Relaxed structures from a DFT study of Mo(C6H6)(CO)2 adsorbed on Mo(110) precovered with 11.4 O per nm²

They can include metastable forms and reference structures, such as a clean host or a free molecule. Learned potentials proposed many of the starting structures, and made any amorphous part.

A slab (C8H6Mo101O22), relaxed in rev-vdW-DF2 with the first 50 atoms held:
137
Lattice="13.6343 0 0 -4.5448 12.8545 0 0 0 25" pbc="T T F"
Mo 0 0 6
Mo 2.727 0 6
Mo 5.454 0 6
Mo 8.181 0 6
Mo 10.907 0 6
Mo -0.909 2.571 6
Mo 1.818 2.571 6
Mo 4.545 2.571 6
Mo 7.272 2.571 6
Mo 9.998 2.571 6
Mo -1.818 5.142 6
Mo 0.909 5.142 6
Mo 3.636 5.142 6
Mo 6.363 5.142 6
Mo 9.089 5.142 6
Mo -2.727 7.713 6
Mo 0 7.713 6
Mo 2.727 7.713 6
Mo 5.454 7.713 6
Mo 8.181 7.713 6
Mo -3.636 10.284 6
Mo -0.909 10.284 6
Mo 1.818 10.284 6
Mo 4.545 10.284 6
Mo 7.272 10.284 6
Mo 0.909 1.286 8.226
Mo 3.636 1.286 8.226
Mo 6.363 1.286 8.226
Mo 9.089 1.286 8.226
Mo 11.816 1.286 8.226
Mo 0 3.856 8.226
Mo 2.727 3.856 8.226
Mo 5.454 3.856 8.226
Mo 8.181 3.856 8.226
Mo 10.907 3.856 8.226
Mo -0.909 6.427 8.226
Mo 1.818 6.427 8.226
Mo 4.545 6.427 8.226
Mo 7.272 6.427 8.226
Mo 9.999 6.427 8.226
Mo -1.818 8.998 8.226
Mo 0.909 8.998 8.226
Mo 3.636 8.998 8.226
Mo 6.363 8.998 8.226
Mo 9.089 8.998 8.226
Mo -2.727 11.569 8.226
Mo 0 11.569 8.226
Mo 2.727 11.569 8.226
Mo 5.454 11.569 8.226
Mo 8.181 11.569 8.226
Mo 7.292 2.525 10.45
Mo 10.033 2.489 10.435
Mo -2.679 7.706 10.426
Mo 7.28 10.203 10.409
Mo -3.596 10.276 10.404
Mo -0.914 10.341 10.419
Mo 6.377 12.765 10.441
Mo 9.094 12.818 10.425
Mo 2.692 0.038 10.511
Mo 5.461 0.006 10.464
Mo -0.869 2.529 10.462
Mo 1.797 2.599 10.51
Mo 4.553 2.585 10.451
Mo -1.773 5.13 10.501
Mo 6.394 5.11 10.46
Mo 9.139 5.072 10.453
Mo 0.88 5.167 10.53
Mo 3.639 5.162 10.454
Mo 8.237 7.644 10.451
Mo 0.001 7.748 10.452
Mo 2.732 7.713 10.45
Mo 5.481 7.683 10.465
Mo 4.567 10.24 10.477
Mo 1.833 10.288 10.465
Mo 3.66 12.802 10.469
Mo 11.914 0.929 12.603
Mo 11.01 3.5 12.614
Mo 9.25 8.922 12.571
Mo 1.005 9.129 12.639
Mo -1.758 9.244 12.636
Mo 8.199 11.239 12.578
Mo 9.211 1.095 12.713
Mo 6.47 1.225 12.715
Mo 3.726 1.403 12.69
Mo 8.292 3.65 12.678
Mo 5.562 3.797 12.697
Mo 2.818 3.986 12.694
Mo 7.364 6.245 12.702
Mo 10.038 6.204 12.68
Mo 4.633 6.366 12.715
Mo 1.869 6.567 12.72
Mo 6.478 8.729 12.709
Mo 3.748 8.933 12.709
Mo 2.857 11.519 12.724
Mo 0.05 11.653 12.668
Mo -0.897 6.786 12.761
Mo 5.544 11.376 12.784
Mo -2.898 11.882 12.815
Mo 0.806 1.714 12.949
Mo -0.107 4.299 12.987
O 12.661 2.557 13.709
O 11.672 5.145 13.693
O 9.049 12.8 13.653
O -1.511 10.916 13.814
O 10.532 0.147 13.905
O 7.767 0.279 13.924
O 5 0.418 13.878
O 2.257 0.719 13.878
O 9.608 2.715 13.884
O 6.854 2.847 13.904
O 4.102 3.021 13.894
O 8.683 5.225 13.876
O 5.943 5.417 13.915
O 3.187 5.609 13.908
O 5.039 7.997 13.932
O 2.242 8.199 13.897
O 4.144 10.539 13.948
O 1.35 10.708 13.864
O 1.362 3.353 13.965
O 0.448 5.937 14.02
C 10.499 7.859 14.083
C 7.917 9.607 14.217
O -1.847 7.957 14.418
O 7.193 10.68 14.44
Mo 8.568 7.853 14.859
H 5.834 6.737 16.045
H 7.647 5.029 16.098
C 7.866 6.056 16.386
C 6.84 7.02 16.355
H 9.998 5.703 16.641
H 6.359 9.128 16.584
C 9.194 6.439 16.7
C 7.14 8.37 16.662
C 9.493 7.785 17.03
C 8.462 8.752 17.019
H 8.685 9.796 17.239
H 10.52 8.079 17.25

A slab (C8H6Mo101O22), relaxed in rev-vdW-DF2 with the first 50 atoms held:
137
Lattice="13.6343 0 0 -4.5448 12.8545 0 0 0 25" pbc="T T F"
Mo 0 0 6
Mo 2.727 0 6
Mo 5.454 0 6
Mo 8.181 0 6
Mo 10.907 0 6
Mo -0.909 2.571 6
Mo 1.818 2.571 6
Mo 4.545 2.571 6
Mo 7.272 2.571 6
Mo 9.998 2.571 6
Mo -1.818 5.142 6
Mo 0.909 5.142 6
Mo 3.636 5.142 6
Mo 6.363 5.142 6
Mo 9.089 5.142 6
Mo -2.727 7.713 6
Mo 0 7.713 6
Mo 2.727 7.713 6
Mo 5.454 7.713 6
Mo 8.181 7.713 6
Mo -3.636 10.284 6
Mo -0.909 10.284 6
Mo 1.818 10.284 6
Mo 4.545 10.284 6
Mo 7.272 10.284 6
Mo 0.909 1.286 8.226
Mo 3.636 1.286 8.226
Mo 6.363 1.286 8.226
Mo 9.089 1.286 8.226
Mo 11.816 1.286 8.226
Mo 0 3.856 8.226
Mo 2.727 3.856 8.226
Mo 5.454 3.856 8.226
Mo 8.181 3.856 8.226
Mo 10.907 3.856 8.226
Mo -0.909 6.427 8.226
Mo 1.818 6.427 8.226
Mo 4.545 6.427 8.226
Mo 7.272 6.427 8.226
Mo 9.999 6.427 8.226
Mo -1.818 8.998 8.226
Mo 0.909 8.998 8.226
Mo 3.636 8.998 8.226
Mo 6.363 8.998 8.226
Mo 9.089 8.998 8.226
Mo -2.727 11.569 8.226
Mo 0 11.569 8.226
Mo 2.727 11.569 8.226
Mo 5.454 11.569 8.226
Mo 8.181 11.569 8.226
Mo 0.004 0.017 10.447
Mo 10.896 0.079 10.429
Mo 4.585 2.467 10.435
Mo -0.898 2.6 10.441
Mo 10.017 2.625 10.443
Mo 3.675 5.036 10.437
Mo 0.937 5.118 10.448
Mo -1.803 5.18 10.442
Mo 2.762 7.616 10.44
Mo 5.486 7.681 10.433
Mo 4.572 10.24 10.438
Mo 1.835 2.528 10.463
Mo 7.328 2.513 10.505
Mo 6.419 5.097 10.48
Mo 9.076 5.173 10.516
Mo -2.73 7.737 10.453
Mo 0.02 7.68 10.453
Mo 8.166 7.758 10.476
Mo -0.896 10.243 10.461
Mo 1.852 10.191 10.46
Mo -3.636 10.295 10.469
Mo 7.251 10.342 10.462
Mo -1.798 12.808 10.453
Mo 0.951 12.759 10.48
Mo 3.642 12.81 10.495
Mo 1.026 1.298 12.643
Mo 5.572 3.4 12.643
Mo 4.66 6.008 12.633
Mo 3.781 8.557 12.641
Mo 5.465 11.756 12.61
Mo 3.759 1.096 12.706
Mo 11.928 1.418 12.687
Mo 2.86 3.686 12.721
Mo 0.133 3.861 12.675
Mo 11.033 4.013 12.66
Mo 1.942 6.237 12.707
Mo -0.802 6.413 12.708
Mo 10.068 6.59 12.683
Mo 1.035 8.814 12.71
Mo -1.719 8.973 12.7
Mo 9.102 9.156 12.671
Mo 2.834 11.149 12.713
Mo 0.076 11.363 12.723
Mo -2.688 11.584 12.718
Mo 8.181 11.748 12.651
Mo 6.464 0.84 12.789
Mo 9.128 1.756 12.809
Mo 7.185 6.796 12.777
Mo 6.378 9.287 12.8
Mo 8.07 4.271 12.975
O 7.227 2.519 13.725
O 6.275 5.056 13.691
O 5.489 7.622 13.703
O 4.414 10.192 13.668
O 4.986 0.125 13.948
C 8.777 0.091 13.914
O 2.247 0.348 13.896
O 4.158 2.709 13.918
O 1.383 2.853 13.889
O 12.33 3.044 13.857
O 9.566 3.394 13.918
O 3.271 5.284 13.914
O 0.495 5.455 13.914
O 11.365 5.627 13.884
O 8.59 5.987 13.932
O 2.373 7.852 13.896
O -0.423 8.031 13.904
O 10.394 8.235 13.866
O 1.388 10.385 13.927
O -1.391 10.595 13.909
O 9.475 10.763 13.856
C 6.814 11.09 14.318
O 2.993 12.597 14.302
Mo 10.765 0.114 14.78
O 6.916 9.917 14.793
H -0.427 1.803 15.902
H 11.065 3.087 15.883
C 12.279 1.314 16.195
C 11.066 2.046 16.204
C 9.851 1.413 16.546
H 8.913 1.966 16.475
H 8.643 12.22 16.553
C 7.723 12.805 16.591
C 9.84 0.044 16.934
C 6.511 12.182 16.981
H 6.508 11.122 17.237
H 4.353 12.401 17.166

A slab (C8H6Mo101O22), relaxed in rev-vdW-DF2 with the first 50 atoms held:
137
Lattice="13.6343 0 0 -4.5448 12.8545 0 0 0 25" pbc="T T F"
Mo 0 0 6
Mo 2.727 0 6
Mo 5.454 0 6
Mo 8.181 0 6
Mo 10.907 0 6
Mo -0.909 2.571 6
Mo 1.818 2.571 6
Mo 4.545 2.571 6
Mo 7.272 2.571 6
Mo 9.998 2.571 6
Mo -1.818 5.142 6
Mo 0.909 5.142 6
Mo 3.636 5.142 6
Mo 6.363 5.142 6
Mo 9.089 5.142 6
Mo -2.727 7.713 6
Mo 0 7.713 6
Mo 2.727 7.713 6
Mo 5.454 7.713 6
Mo 8.181 7.713 6
Mo -3.636 10.284 6
Mo -0.909 10.284 6
Mo 1.818 10.284 6
Mo 4.545 10.284 6
Mo 7.272 10.284 6
Mo 0.909 1.286 8.226
Mo 3.636 1.286 8.226
Mo 6.363 1.286 8.226
Mo 9.089 1.286 8.226
Mo 11.816 1.286 8.226
Mo 0 3.856 8.226
Mo 2.727 3.856 8.226
Mo 5.454 3.856 8.226
Mo 8.181 3.856 8.226
Mo 10.907 3.856 8.226
Mo -0.909 6.427 8.226
Mo 1.818 6.427 8.226
Mo 4.545 6.427 8.226
Mo 7.272 6.427 8.226
Mo 9.999 6.427 8.226
Mo -1.818 8.998 8.226
Mo 0.909 8.998 8.226
Mo 3.636 8.998 8.226
Mo 6.363 8.998 8.226
Mo 9.089 8.998 8.226
Mo -2.727 11.569 8.226
Mo 0 11.569 8.226
Mo 2.727 11.569 8.226
Mo 5.454 11.569 8.226
Mo 8.181 11.569 8.226
Mo 10.887 0.05 10.445
Mo 4.582 2.488 10.444
Mo -0.889 2.588 10.437
Mo 10.02 2.608 10.449
Mo -1.789 5.17 10.439
Mo 0.026 7.687 10.444
Mo 1.821 10.218 10.443
Mo 4.55 10.244 10.433
Mo 1.839 2.537 10.464
Mo 7.322 2.514 10.487
Mo 0.96 5.129 10.451
Mo 3.7 5.071 10.463
Mo 6.422 5.087 10.451
Mo 9.094 5.163 10.512
Mo -2.716 7.734 10.452
Mo 2.78 7.652 10.466
Mo 5.502 7.683 10.465
Mo 8.192 7.75 10.463
Mo -3.638 10.304 10.458
Mo -0.911 10.258 10.452
Mo 7.268 10.311 10.474
Mo -1.81 12.821 10.454
Mo 0.932 12.776 10.48
Mo 3.623 12.814 10.467
Mo 9.078 12.853 10.468
Mo 5.381 11.623 12.53
Mo 1.013 1.3 12.641
Mo 5.57 3.455 12.621
Mo 11.077 3.965 12.646
Mo 3.708 8.772 12.641
Mo 3.726 1.127 12.713
Mo 11.916 1.363 12.702
Mo 2.886 3.744 12.726
Mo 0.152 3.859 12.669
Mo 4.743 6.164 12.659
Mo 1.961 6.285 12.712
Mo -0.768 6.402 12.698
Mo 10.142 6.518 12.698
Mo 7.423 6.655 12.713
Mo 0.981 8.837 12.694
Mo -1.739 8.968 12.7
Mo 9.143 9.106 12.718
Mo 2.744 11.196 12.748
Mo 0.015 11.383 12.713
Mo -2.736 11.571 12.729
Mo 8.128 11.671 12.693
Mo 6.413 0.877 12.778
Mo 9.125 1.661 12.773
Mo 6.36 9.109 12.832
Mo 8.136 4.179 12.943
O 6.326 5.12 13.644
O 7.204 2.514 13.718
O 12.366 2.986 13.849
O 5.025 7.845 13.818
O 4.943 0.147 13.94
O 2.22 0.35 13.898
O 4.169 2.749 13.916
O 1.415 2.871 13.873
O 9.621 3.272 13.883
O 3.324 5.354 13.89
O 0.536 5.458 13.908
O 11.435 5.568 13.89
O 2.344 7.929 13.874
O -0.438 8.017 13.905
O 7.794 8.164 13.907
O 10.464 8.155 13.891
O 1.325 10.412 13.929
O -1.426 10.596 13.911
O 9.449 10.756 13.915
C 4.15 12.828 13.861
O 8.752 5.775 13.969
C 6.535 10.997 14.312
O 2.9 12.605 14.316
Mo 10.665 0.06 14.728
O 6.419 9.893 14.882
H 11.106 3.028 15.827
H -0.462 1.632 15.901
C 11.043 1.99 16.15
C 12.213 1.195 16.176
H 8.883 2.03 16.37
C 9.786 1.426 16.468
H 8.462 12.056 16.563
C 7.576 12.691 16.578
C 9.697 0.07 16.878
C 6.324 12.144 16.957
H 4.18 12.483 17.101
H 6.257 11.09 17.227

A slab (C8H6Mo101O22), relaxed in rev-vdW-DF2 with the first 50 atoms held:
137
Lattice="13.6343 0 0 -4.5448 12.8545 0 0 0 25" pbc="T T F"
Mo 0 0 6
Mo 2.727 0 6
Mo 5.454 0 6
Mo 8.181 0 6
Mo 10.907 0 6
Mo -0.909 2.571 6
Mo 1.818 2.571 6
Mo 4.545 2.571 6
Mo 7.272 2.571 6
Mo 9.998 2.571 6
Mo -1.818 5.142 6
Mo 0.909 5.142 6
Mo 3.636 5.142 6
Mo 6.363 5.142 6
Mo 9.089 5.142 6
Mo -2.727 7.713 6
Mo 0 7.713 6
Mo 2.727 7.713 6
Mo 5.454 7.713 6
Mo 8.181 7.713 6
Mo -3.636 10.284 6
Mo -0.909 10.284 6
Mo 1.818 10.284 6
Mo 4.545 10.284 6
Mo 7.272 10.284 6
Mo 0.909 1.286 8.226
Mo 3.636 1.286 8.226
Mo 6.363 1.286 8.226
Mo 9.089 1.286 8.226
Mo 11.816 1.286 8.226
Mo 0 3.856 8.226
Mo 2.727 3.856 8.226
Mo 5.454 3.856 8.226
Mo 8.181 3.856 8.226
Mo 10.907 3.856 8.226
Mo -0.909 6.427 8.226
Mo 1.818 6.427 8.226
Mo 4.545 6.427 8.226
Mo 7.272 6.427 8.226
Mo 9.999 6.427 8.226
Mo -1.818 8.998 8.226
Mo 0.909 8.998 8.226
Mo 3.636 8.998 8.226
Mo 6.363 8.998 8.226
Mo 9.089 8.998 8.226
Mo -2.727 11.569 8.226
Mo 0 11.569 8.226
Mo 2.727 11.569 8.226
Mo 5.454 11.569 8.226
Mo 8.181 11.569 8.226
Mo 2.734 0.013 10.439
Mo 10.012 2.538 10.442
Mo 4.55 2.591 10.442
Mo -1.806 5.152 10.444
Mo -2.683 7.702 10.444
Mo -0.003 7.733 10.422
Mo -0.894 10.304 10.427
Mo 5.463 0.005 10.456
Mo -0.87 2.559 10.488
Mo 1.829 2.562 10.457
Mo 7.276 2.552 10.454
Mo 0.906 5.136 10.458
Mo 3.635 5.14 10.464
Mo 6.375 5.126 10.468
Mo 9.109 5.093 10.458
Mo 2.725 7.702 10.477
Mo 5.482 7.683 10.475
Mo 8.23 7.656 10.478
Mo -3.59 10.241 10.462
Mo 7.33 10.229 10.483
Mo 1.828 10.285 10.463
Mo 4.573 10.255 10.468
Mo -4.493 12.825 10.478
Mo 3.649 12.83 10.456
Mo 6.4 12.815 10.457
Mo 11.871 1.114 12.62
Mo 3.7 1.353 12.611
Mo -0.002 3.868 12.601
Mo -0.883 6.497 12.636
Mo 9.156 1.147 12.694
Mo 6.466 1.272 12.709
Mo 10.936 3.584 12.728
Mo 8.243 3.702 12.701
Mo 5.51 3.825 12.701
Mo 2.71 3.922 12.725
Mo 10.017 6.13 12.688
Mo 7.368 6.302 12.733
Mo 4.618 6.395 12.71
Mo 1.815 6.542 12.659
Mo 9.284 8.768 12.706
Mo 6.513 8.887 12.723
Mo 3.762 8.98 12.708
Mo -1.607 9.092 12.736
Mo 0.961 9.11 12.65
Mo 5.558 11.443 12.712
Mo 8.314 11.383 12.703
Mo -2.623 11.561 12.687
Mo 2.838 11.553 12.703
Mo 0.049 11.652 12.67
Mo 1.004 1.247 12.81
O -1.43 4.843 13.73
O -2.554 7.507 13.682
O 13.173 0.266 13.84
O 2.23 8.139 13.849
O 9.665 10.423 13.835
O 10.501 0.247 13.862
O 7.739 0.317 13.928
O 4.971 0.447 13.926
O 9.586 2.771 13.921
O 6.81 2.896 13.925
O 1.238 2.981 13.883
O 4.031 2.958 13.87
O 8.686 5.326 13.921
O 5.915 5.459 13.904
O 3.094 5.589 13.866
O 7.858 7.94 13.895
O 5.057 8.041 13.893
O 6.893 10.518 13.898
O 4.128 10.608 13.914
O 1.362 10.694 13.867
C -1.387 10.854 14.627
O -1.334 9.64 14.864
Mo -1.387 12.742 14.935
C -3.184 12.425 15.748
H 6.817 1.857 16.209
O -4.156 12.203 16.33
H 2.261 12.229 16.369
C 5.908 1.33 16.497
H 4.681 3.112 16.474
C 1.358 12.797 16.597
C 4.708 2.038 16.659
C 0.176 12.11 16.947
C 3.538 1.378 17.067
H 0.199 11.027 17.073
H 2.635 1.954 17.283
C -0.986 12.834 17.302
H -1.806 12.343 17.823

A slab (Mo100O20), relaxed in rev-vdW-DF2 with the first 50 atoms held:
120
Lattice="13.6343 0 0 -4.5448 12.8545 0 0 0 25" pbc="T T F"
Mo 0 0 6
Mo 2.727 0 6
Mo 5.454 0 6
Mo 8.181 0 6
Mo 10.907 0 6
Mo -0.909 2.571 6
Mo 1.818 2.571 6
Mo 4.545 2.571 6
Mo 7.272 2.571 6
Mo 9.998 2.571 6
Mo -1.818 5.142 6
Mo 0.909 5.142 6
Mo 3.636 5.142 6
Mo 6.363 5.142 6
Mo 9.089 5.142 6
Mo -2.727 7.713 6
Mo 0 7.713 6
Mo 2.727 7.713 6
Mo 5.454 7.713 6
Mo 8.181 7.713 6
Mo -3.636 10.284 6
Mo -0.909 10.284 6
Mo 1.818 10.284 6
Mo 4.545 10.284 6
Mo 7.272 10.284 6
Mo 0.909 1.286 8.226
Mo 3.636 1.286 8.226
Mo 6.363 1.286 8.226
Mo 9.089 1.286 8.226
Mo 11.816 1.286 8.226
Mo 0 3.856 8.226
Mo 2.727 3.856 8.226
Mo 5.454 3.856 8.226
Mo 8.181 3.856 8.226
Mo 10.907 3.856 8.226
Mo -0.909 6.427 8.226
Mo 1.818 6.427 8.226
Mo 4.545 6.427 8.226
Mo 7.272 6.427 8.226
Mo 9.999 6.427 8.226
Mo -1.818 8.998 8.226
Mo 0.909 8.998 8.226
Mo 3.636 8.998 8.226
Mo 6.363 8.998 8.226
Mo 9.089 8.998 8.226
Mo -2.727 11.569 8.226
Mo 0 11.569 8.226
Mo 2.727 11.569 8.226
Mo 5.454 11.569 8.226
Mo 8.181 11.569 8.226
Mo 0.006 0.008 10.443
Mo 10.898 0.062 10.416
Mo 4.562 2.475 10.434
Mo 3.673 5.06 10.45
Mo 5.505 7.69 10.448
Mo 4.59 10.264 10.445
Mo 7.277 10.347 10.44
Mo 0.934 12.758 10.448
Mo 3.669 12.821 10.433
Mo 1.82 2.537 10.464
Mo 7.303 2.517 10.464
Mo -0.914 2.584 10.459
Mo 9.983 2.598 10.474
Mo 0.923 5.121 10.465
Mo 6.416 5.103 10.487
Mo -1.812 5.168 10.456
Mo 9.072 5.157 10.523
Mo 2.771 7.647 10.465
Mo -2.722 7.726 10.453
Mo 0.027 7.691 10.469
Mo 8.179 7.742 10.48
Mo -0.891 10.246 10.465
Mo 1.875 10.211 10.474
Mo -3.626 10.276 10.465
Mo -1.806 12.806 10.457
Mo 11.924 1.38 12.633
Mo 5.549 3.427 12.631
Mo 2.916 11.307 12.636
Mo 8.177 11.719 12.569
Mo 5.557 11.842 12.644
Mo 6.455 0.872 12.668
Mo 3.734 1.11 12.702
Mo 1.018 1.3 12.654
Mo 9.017 1.472 12.698
Mo 2.839 3.697 12.718
Mo 0.1 3.858 12.714
Mo 10.999 3.978 12.681
Mo 4.653 6.022 12.656
Mo 1.936 6.267 12.723
Mo -0.812 6.417 12.721
Mo 10.068 6.574 12.685
Mo 3.776 8.606 12.66
Mo 1.037 8.855 12.734
Mo -1.728 8.983 12.713
Mo 9.084 9.157 12.669
Mo 6.345 9.29 12.653
Mo 0.094 11.381 12.711
Mo -2.686 11.589 12.724
Mo 7.206 6.779 12.816
Mo 8.069 4.174 12.988
O 4.599 10.326 13.631
O 7.144 2.487 13.72
O 6.291 5.052 13.704
O 5.541 7.674 13.669
O 9.555 3.12 13.802
O 9.408 10.791 13.842
O 5.066 0.161 13.898
O 2.25 0.352 13.9
O 4.141 2.722 13.901
O 1.376 2.865 13.895
O 12.29 2.907 13.853
O 3.256 5.301 13.919
O 0.488 5.46 13.921
O 11.353 5.589 13.887
O 8.598 5.897 13.91
O 2.374 7.892 13.911
O -0.42 8.049 13.911
O 10.376 8.232 13.867
O 1.523 10.504 13.861
O -1.37 10.62 13.908
